Relaxed surfaces of ScAlTe3 (Ama2)

Miller indices refer to the conventional cell with roughly a = 4.2 Å, b = 24.6 Å, c = 6.9 Å. A slab's termination, or an adsorbate's site, needn't be the most stable one. Unless it was free, the lattice is the bulk crystal's, which may come from another functional.

A (010) slab (2 Al, 2 Sc and 6 Te atoms), relaxed in r2SCAN+rVV10:
10
Lattice="4.152 0 0 0 6.8916 0 0 0 23.1494" pbc="T T F"
Te 1.038 1.825 7.418
Te 3.114 5.414 8.394
Al 3.114 2.854 8.689
Sc 1.038 6.888 9.726
Te 3.114 1.656 11.043
Te 1.038 5.102 12.106
Sc 3.114 3.442 13.423
Al 1.038 6.299 14.46
Te 1.038 1.968 14.755
Te 3.114 5.271 15.731
